Relaxed structures: Pm-3m HoHg(110) on Fm-3m TiC(100)

3 cells of HoHg(110) on 6 of TiC(100), with [1-11] along [011]; the film is strained by +2.4% and −3.5% in the plane and +0.4% along its normal. The learned potential PET-MAD placed the film on the substrate, for up to three pairs of terminations. DFT then relaxed up to 6 Å on each side of the interface, with the rest of the substrate held and the rest of the film rigid, and the same atoms of each slab alone.

The interface (36 C, 15 Hg, 15 Ho and 36 Ti atoms), relaxed in r2SCAN+rVV10:
102
Lattice="6.1178 0 0 0 9.1767 0 0 0 38.4" pbc="T T F"
C 3.058 0 7.291
C 6.117 0 7.291
C 3.058 3.059 7.291
C 6.117 3.059 7.291
C 3.058 6.118 7.291
C 6.117 6.118 7.291
Ti 1.528 1.53 7.392
Ti 4.587 1.53 7.392
Ti 1.528 4.589 7.392
Ti 4.587 4.589 7.392
Ti 1.528 7.648 7.392
Ti 4.587 7.648 7.392
Ti 3.058 0.002 9.481
Ti 6.117 0.002 9.481
C 1.528 1.529 9.465
C 4.587 1.529 9.465
Ti 3.058 3.061 9.481
Ti 6.117 3.061 9.481
C 1.528 4.588 9.465
C 4.587 4.588 9.465
Ti 3.058 6.12 9.481
Ti 6.117 6.12 9.481
C 1.528 7.647 9.465
C 4.587 7.647 9.465
C 0 -0.001 11.618
C 3.059 -0.001 11.618
Ti 1.528 1.532 11.626
Ti 4.587 1.532 11.626
C 0 3.058 11.618
C 3.059 3.058 11.618
Ti 1.528 4.591 11.626
Ti 4.587 4.591 11.626
C 0 6.117 11.618
C 3.059 6.117 11.618
Ti 1.528 7.65 11.626
Ti 4.587 7.65 11.626
Ti 0.003 0.001 13.772
Ti 3.055 0.001 13.771
C 1.53 1.529 13.795
C 4.588 1.531 13.799
Ti 0.002 3.06 13.776
Ti 3.058 3.059 13.772
C 1.529 4.589 13.793
C 4.588 4.589 13.792
Ti 3.056 6.118 13.776
Ti 6.117 6.119 13.772
C 1.527 7.649 13.795
C 4.588 7.647 13.798
Ti 1.531 1.528 15.917
Ti 4.595 1.533 15.905
Ti 1.529 4.589 15.913
Ti 4.588 4.589 15.907
Ti 1.525 7.649 15.916
Ti 4.582 7.645 15.906
C 6.115 0.007 15.971
C 0.002 3.055 15.974
C 3.066 3.061 15.956
C 3.056 6.122 15.972
C 6.11 6.117 15.957
C 3.06 9.171 15.968
Ti 6.112 0.018 18.019
Ti 0.023 3.053 18.037
Ti 3.072 3.071 17.992
Ti 3.037 6.124 18.034
Ti 6.104 6.109 17.995
Ti 3.062 9.158 18.011
C 1.529 4.589 18.096
C 1.561 1.535 18.202
C 4.574 1.534 18.197
C 4.589 4.59 18.204
C 1.497 7.642 18.203
C 4.597 7.643 18.178
Hg 1.545 4.583 20.434
Ho 2.241 1.554 20.546
Hg 3.937 7.728 20.544
Hg 5.33 1.457 20.57
Ho 4.601 4.589 20.553
Ho 0.91 7.619 20.555
Ho 0.504 3.091 23.041
Ho 2.628 6.082 23.046
Ho 4.618 9.169 23.086
Hg 1.559 0.006 23.224
Hg 3.593 2.99 23.181
Hg 5.661 6.173 23.177
Ho 2.584 1.526 25.676
Hg 5.643 1.526 25.676
Hg 1.565 4.585 25.676
Ho 4.624 4.585 25.676
Ho 0.545 7.644 25.676
Hg 3.604 7.644 25.676
Ho 0.546 3.052 28.297
Ho 2.585 6.111 28.297
Ho 4.624 9.17 28.297
Hg 1.569 0.001 28.364
Hg 3.608 3.06 28.364
Hg 5.647 6.119 28.364
Ho 2.586 1.53 30.98
Hg 5.645 1.531 30.959
Hg 1.566 4.59 30.959
Ho 4.626 4.589 30.98
Ho 0.547 7.648 30.98
Hg 3.606 7.649 30.959

The strained slab of Pm-3m HoHg(110) alone (15 Hg and 15 Ho atoms), relaxed in r2SCAN+rVV10:
30
Lattice="6.1178 0 0 0 9.1767 0 0 0 24" pbc="T T F"
Ho 2.589 1.522 6.843
Ho 4.628 4.582 6.843
Ho 0.551 7.64 6.843
Hg 5.648 1.522 6.953
Hg 1.569 4.581 6.953
Hg 3.609 7.64 6.952
Hg 3.609 3.051 9.362
Hg 5.648 6.11 9.362
Hg 1.569 9.17 9.363
Ho 0.55 3.052 9.457
Ho 2.589 6.111 9.456
Ho 4.628 9.17 9.457
Ho 2.588 1.522 12.001
Hg 5.647 1.522 12.001
Hg 1.569 4.581 12.001
Ho 4.628 4.581 12.001
Ho 0.549 7.64 12.001
Hg 3.608 7.64 12.001
Ho 0.55 3.048 14.622
Ho 2.589 6.107 14.622
Ho 4.628 9.166 14.622
Hg 3.612 3.057 14.689
Hg 5.651 6.115 14.689
Hg 1.573 9.174 14.689
Ho 2.59 1.526 17.305
Hg 5.649 1.527 17.283
Hg 1.57 4.586 17.283
Ho 4.63 4.585 17.305
Ho 0.551 7.644 17.305
Hg 3.61 7.645 17.283
